Relaxed structures from a DFT study of SiCl4 adsorbed on amorphous HfO2 with 6.7 F per nm²

They can include metastable forms and reference structures, such as a clean host or a free molecule. Learned potentials proposed many of the starting structures, and made any amorphous part.

A slab (Cl4F8H6Hf28O55Si), relaxed in r2SCAN+rVV10 with the first 49 atoms held:
102
Lattice="11.0452 0 0 -0.3012 10.8186 0 0 0 34" pbc="T T F"
H 3.936 6.808 5
O 4.146 7.473 5.655
H 0.503 1.544 6.021
H 2.618 3.776 6.006
O 1.034 0.885 6.479
O 1.971 3.436 6.627
H 6.892 8.544 6.691
O 1.544 9.102 6.869
O 9.528 8.735 7.066
Hf 3.057 7.979 7.209
H 4.377 10.627 7.22
O 2.018 6.307 7.3
O 4.565 9.685 7.311
O 6.901 8.257 7.61
Hf -0.088 9.996 7.559
O 10.165 4.413 7.75
Hf 2.333 1.742 7.914
O 4.261 1.958 7.916
Hf 1.026 4.792 7.981
H 6.879 6.044 7.958
O 9.872 0.572 8.287
O 6.962 5.309 8.578
O 7.571 2.533 8.751
Hf 8.725 8.243 8.782
O 1.72 0.124 8.932
Hf 5.617 9.168 9.042
O 1.548 3.061 9.13
Hf 8.717 4.309 9.109
O 3.958 7.954 9.117
Hf 5.618 2.347 9.356
O 9.403 6.454 9.389
O 10.53 9.066 9.431
O 5.564 0.263 9.567
Hf 8.797 1.012 9.78
O 7.66 9.826 9.836
O 0.983 5.385 9.872
O 5.046 4.194 9.951
O 6.887 7.56 9.973
O 9.74 2.813 10.215
Hf 6.206 5.764 10.69
O 1.466 8.172 10.661
Hf 0.733 10.249 10.7
Hf -0.152 6.857 10.828
Hf 0.517 3.438 10.92
O 7.726 4.499 10.956
O 4.279 2.079 11.061
O 6.846 1.814 11.203
Hf 3.387 7.977 11.179
O 5.192 9.052 11.168
O 9.957 0.181 11.255
O 0.98 1.498 11.352
O 4.181 6.146 11.361
O 10.298 5.041 11.613
O 2.768 10.188 11.581
Hf 5.169 0.324 11.65
Hf 4.038 3.959 11.817
O 9.403 8.118 11.823
Hf 7.387 8.711 11.755
O 2.05 4.095 12.191
O 6.863 6.838 12.389
Hf 7.393 3.186 12.601
O 6.699 10.458 12.553
O 5.778 4.405 12.654
O 0.41 9.889 12.731
O 0.404 6.852 12.936
Hf 10.733 1.06 12.988
O 2.974 8.086 13.237
O 8.795 1.771 13.291
O -0.043 3.139 13.256
O 4.427 0.137 13.539
O 3.804 2.736 13.544
Hf 10.306 5.125 13.6
Hf 2.223 10.107 13.746
O 8.318 4.727 13.757
Hf 10.119 8.608 13.776
O 7.866 8.65 13.93
O 1.536 1.175 14.024
O 6.421 1.934 14.001
Hf 1.922 3.295 14.127
Hf 7.786 0.268 14.22
Hf 7.494 6.594 14.243
O 9.513 10.518 14.336
O 3.316 5.162 14.386
Hf 1.909 6.853 14.407
O 9.488 6.811 14.627
O 0.855 5.019 14.848
F 5.481 7.112 14.771
Hf 4.638 1.598 14.921
O 0.952 8.606 14.87
F 3.341 0.006 15.642
F 6.288 0.147 15.672
F 5.218 3.511 15.806
Hf 4.641 5.49 15.783
F 2.874 2.623 15.872
F 6.785 5.552 15.919
F 3.181 7.054 16.054
Cl 8.778 1.932 16.555
Cl 0.638 0.471 17.201
Cl 8.55 9.543 17.336
F 4.235 5.288 17.624
Si 9.747 0.513 17.696
Cl 9.489 1.011 19.628

A slab (Cl4F8H6Hf28O55Si), relaxed in r2SCAN+rVV10 with the first 49 atoms held:
102
Lattice="11.0452 0 0 -0.3012 10.8186 0 0 0 34" pbc="T T F"
H 3.936 6.808 5
O 4.146 7.473 5.655
H 0.503 1.544 6.021
H 2.618 3.776 6.006
O 1.034 0.885 6.479
O 1.971 3.436 6.627
H 6.892 8.544 6.691
O 1.544 9.102 6.869
O 9.528 8.735 7.066
Hf 3.057 7.979 7.209
H 4.377 10.627 7.22
O 2.018 6.307 7.3
O 4.565 9.685 7.311
O 6.901 8.257 7.61
Hf -0.088 9.996 7.559
O 10.165 4.413 7.75
Hf 2.333 1.742 7.914
O 4.261 1.958 7.916
Hf 1.026 4.792 7.981
H 6.879 6.044 7.958
O 9.872 0.572 8.287
O 6.962 5.309 8.578
O 7.571 2.533 8.751
Hf 8.725 8.243 8.782
O 1.72 0.124 8.932
Hf 5.617 9.168 9.042
O 1.548 3.061 9.13
Hf 8.717 4.309 9.109
O 3.958 7.954 9.117
Hf 5.618 2.347 9.356
O 9.403 6.454 9.389
O 10.53 9.066 9.431
O 5.564 0.263 9.567
Hf 8.797 1.012 9.78
O 7.66 9.826 9.836
O 0.983 5.385 9.872
O 5.046 4.194 9.951
O 6.887 7.56 9.973
O 9.74 2.813 10.215
Hf 6.206 5.764 10.69
O 1.466 8.172 10.661
Hf 0.733 10.249 10.7
Hf -0.152 6.857 10.828
Hf 0.517 3.438 10.92
O 7.726 4.499 10.956
O 4.279 2.079 11.061
O 6.846 1.814 11.203
Hf 3.387 7.977 11.179
O 5.192 9.052 11.168
O 9.952 0.184 11.263
O 0.979 1.499 11.356
O 4.183 6.146 11.362
Hf 5.161 0.321 11.65
O 10.297 5.042 11.613
O 2.769 10.192 11.578
Hf 7.391 8.706 11.742
Hf 4.036 3.959 11.816
O 9.409 8.121 11.819
O 2.048 4.096 12.189
O 6.871 6.836 12.386
O 6.707 10.458 12.516
Hf 7.388 3.179 12.609
O 5.776 4.397 12.655
O 0.414 9.898 12.732
O 0.404 6.853 12.933
Hf 10.737 1.066 12.996
O 2.97 8.095 13.235
O 8.804 1.782 13.314
O -0.042 3.146 13.258
O 4.426 0.141 13.542
O 3.795 2.733 13.542
Hf 10.301 5.127 13.599
O 8.312 4.733 13.765
Hf 10.128 8.616 13.771
Hf 2.224 10.113 13.755
O 7.871 8.666 13.921
O 1.532 1.185 14.039
O 6.421 1.899 14.01
Hf 1.922 3.304 14.13
Hf 7.801 0.229 14.188
Hf 7.5 6.607 14.244
O 3.307 5.186 14.364
Hf 1.902 6.858 14.401
O 9.524 10.517 14.355
O 9.492 6.821 14.623
F 5.474 7.132 14.724
Hf 4.638 1.606 14.922
O 0.849 5.024 14.85
O 0.95 8.613 14.868
F 3.341 0.012 15.638
F 6.053 10.789 15.607
F 5.253 3.594 15.668
Hf 4.638 5.529 15.754
F 2.898 2.66 15.878
F 6.789 5.634 15.95
F 3.173 7.069 16.054
Cl 8.371 2.017 16.67
F 4.254 5.263 17.596
Cl 5.257 1.564 17.895
Si 7.253 1.236 18.198
Cl 7.339 10.091 18.39
Cl 7.761 2.215 19.88

A slab (Cl4F8H6Hf28O55Si), relaxed in r2SCAN+rVV10 with the first 49 atoms held:
102
Lattice="11.0452 0 0 -0.3012 10.8186 0 0 0 34" pbc="T T F"
H 3.936 6.808 5
O 4.146 7.473 5.655
H 0.503 1.544 6.021
H 2.618 3.776 6.006
O 1.034 0.885 6.479
O 1.971 3.436 6.627
H 6.892 8.544 6.691
O 1.544 9.102 6.869
O 9.528 8.735 7.066
Hf 3.057 7.979 7.209
H 4.377 10.627 7.22
O 2.018 6.307 7.3
O 4.565 9.685 7.311
O 6.901 8.257 7.61
Hf -0.088 9.996 7.559
O 10.165 4.413 7.75
Hf 2.333 1.742 7.914
O 4.261 1.958 7.916
Hf 1.026 4.792 7.981
H 6.879 6.044 7.958
O 9.872 0.572 8.287
O 6.962 5.309 8.578
O 7.571 2.533 8.751
Hf 8.725 8.243 8.782
O 1.72 0.124 8.932
Hf 5.617 9.168 9.042
O 1.548 3.061 9.13
Hf 8.717 4.309 9.109
O 3.958 7.954 9.117
Hf 5.618 2.347 9.356
O 9.403 6.454 9.389
O 10.53 9.066 9.431
O 5.564 0.263 9.567
Hf 8.797 1.012 9.78
O 7.66 9.826 9.836
O 0.983 5.385 9.872
O 5.046 4.194 9.951
O 6.887 7.56 9.973
O 9.74 2.813 10.215
Hf 6.206 5.764 10.69
O 1.466 8.172 10.661
Hf 0.733 10.249 10.7
Hf -0.152 6.857 10.828
Hf 0.517 3.438 10.92
O 7.726 4.499 10.956
O 4.279 2.079 11.061
O 6.846 1.814 11.203
Hf 3.387 7.977 11.179
O 5.192 9.052 11.168
O 9.946 0.171 11.248
O 0.981 1.475 11.304
O 4.183 6.162 11.374
Hf 5.187 0.335 11.637
O 10.323 5.089 11.63
O 2.797 10.188 11.564
Hf 7.375 8.704 11.741
Hf 4.053 3.956 11.803
O 9.403 8.114 11.801
O 2.081 4.085 12.164
O 6.893 6.824 12.353
O 6.702 10.465 12.532
Hf 7.398 3.194 12.604
O 5.787 4.431 12.647
O 0.414 9.848 12.728
Hf 10.725 1.048 12.959
O -0.053 3.112 13.12
O 0.4 6.921 13.118
O 8.796 1.789 13.309
O 2.812 8.131 13.345
O 4.471 0.189 13.526
O 3.852 2.781 13.546
Hf 10.31 5.136 13.609
Hf 10.028 8.602 13.743
Hf 2.296 10.133 13.681
O 8.322 4.697 13.76
O 1.559 1.176 13.927
O 7.858 8.633 13.881
O 6.436 1.967 14.007
Hf 1.923 3.214 14.071
Hf 7.771 0.282 14.19
Hf 7.496 6.547 14.218
O 9.462 10.521 14.271
O 3.286 5.198 14.527
O 9.451 6.801 14.606
O 0.859 4.838 14.738
Hf 1.919 6.703 14.665
F 5.531 7.07 14.656
Hf 4.661 1.643 14.943
O 0.829 9.129 15.158
F 3.381 0.031 15.601
F 6.372 0.212 15.714
F 2.896 2.595 15.83
F 5.223 3.544 15.844
Hf 4.707 5.553 15.856
F 6.821 5.588 15.954
F 3.498 7.263 15.956
Si 0.399 9.707 16.638
Cl 0.309 0.907 16.698
Cl 0.872 6.607 16.852
Cl 9.589 8.915 17.066
F 4.318 5.422 17.691
Cl 1.746 9.462 18.109

A slab (Cl4F8H6Hf28O55Si), relaxed in r2SCAN+rVV10 with the first 49 atoms held:
102
Lattice="11.0452 0 0 -0.3012 10.8186 0 0 0 34" pbc="T T F"
H 3.936 6.808 5
O 4.146 7.473 5.655
H 0.503 1.544 6.021
H 2.618 3.776 6.006
O 1.034 0.885 6.479
O 1.971 3.436 6.627
H 6.892 8.544 6.691
O 1.544 9.102 6.869
O 9.528 8.735 7.066
Hf 3.057 7.979 7.209
H 4.377 10.627 7.22
O 2.018 6.307 7.3
O 4.565 9.685 7.311
O 6.901 8.257 7.61
Hf -0.088 9.996 7.559
O 10.165 4.413 7.75
Hf 2.333 1.742 7.914
O 4.261 1.958 7.916
Hf 1.026 4.792 7.981
H 6.879 6.044 7.958
O 9.872 0.572 8.287
O 6.962 5.309 8.578
O 7.571 2.533 8.751
Hf 8.725 8.243 8.782
O 1.72 0.124 8.932
Hf 5.617 9.168 9.042
O 1.548 3.061 9.13
Hf 8.717 4.309 9.109
O 3.958 7.954 9.117
Hf 5.618 2.347 9.356
O 9.403 6.454 9.389
O 10.53 9.066 9.431
O 5.564 0.263 9.567
Hf 8.797 1.012 9.78
O 7.66 9.826 9.836
O 0.983 5.385 9.872
O 5.046 4.194 9.951
O 6.887 7.56 9.973
O 9.74 2.813 10.215
Hf 6.206 5.764 10.69
O 1.466 8.172 10.661
Hf 0.733 10.249 10.7
Hf -0.152 6.857 10.828
Hf 0.517 3.438 10.92
O 7.726 4.499 10.956
O 4.279 2.079 11.061
O 6.846 1.814 11.203
Hf 3.387 7.977 11.179
O 5.192 9.052 11.168
O 9.967 0.154 11.213
O 0.955 1.482 11.361
O 4.193 6.147 11.355
O 10.272 5.04 11.593
O 2.772 10.172 11.576
Hf 5.233 0.321 11.7
Hf 7.421 8.779 11.681
Hf 4.039 3.946 11.843
O 9.386 8.144 11.834
O 2.052 4.113 12.184
O 6.902 7.003 12.483
Hf 7.374 3.183 12.598
O 5.801 4.498 12.648
O 0.424 9.874 12.721
O 6.718 10.304 12.78
O 0.429 6.822 12.913
Hf 10.692 1.002 12.968
O 8.773 1.76 13.185
O -0.065 3.106 13.182
O 2.972 8.055 13.229
O 4.394 0.141 13.526
O 3.762 2.733 13.546
Hf 10.239 5.098 13.575
Hf 2.242 10.075 13.727
Hf 10.284 8.517 13.767
O 6.329 1.984 13.933
O 8.305 4.56 13.858
O 1.472 1.121 14.011
Hf 1.861 3.255 14.122
O 9.219 10.192 14.081
Hf 7.279 6.317 14.308
O 9.279 6.832 14.333
Hf 7.781 0.539 14.429
Hf 1.96 6.756 14.393
O 3.233 5.041 14.514
F 5.228 6.721 14.631
O 0.771 5.001 14.806
O 0.972 8.531 14.866
Hf 4.545 1.57 14.968
O 7.311 7.969 15.566
F 2.987 10.76 15.614
F 6.108 0.3 15.72
F 2.753 2.511 15.845
F 6.579 5.208 15.924
F 5.067 3.333 15.993
Hf 4.467 5.33 16.022
F 3.049 6.982 16.119
Cl 8.991 1.67 16.209
Si 7.336 7.943 17.152
F 3.613 4.896 17.657
Cl 8.75 6.66 17.85
Cl 5.489 7.268 17.864
Cl 7.623 9.749 17.986
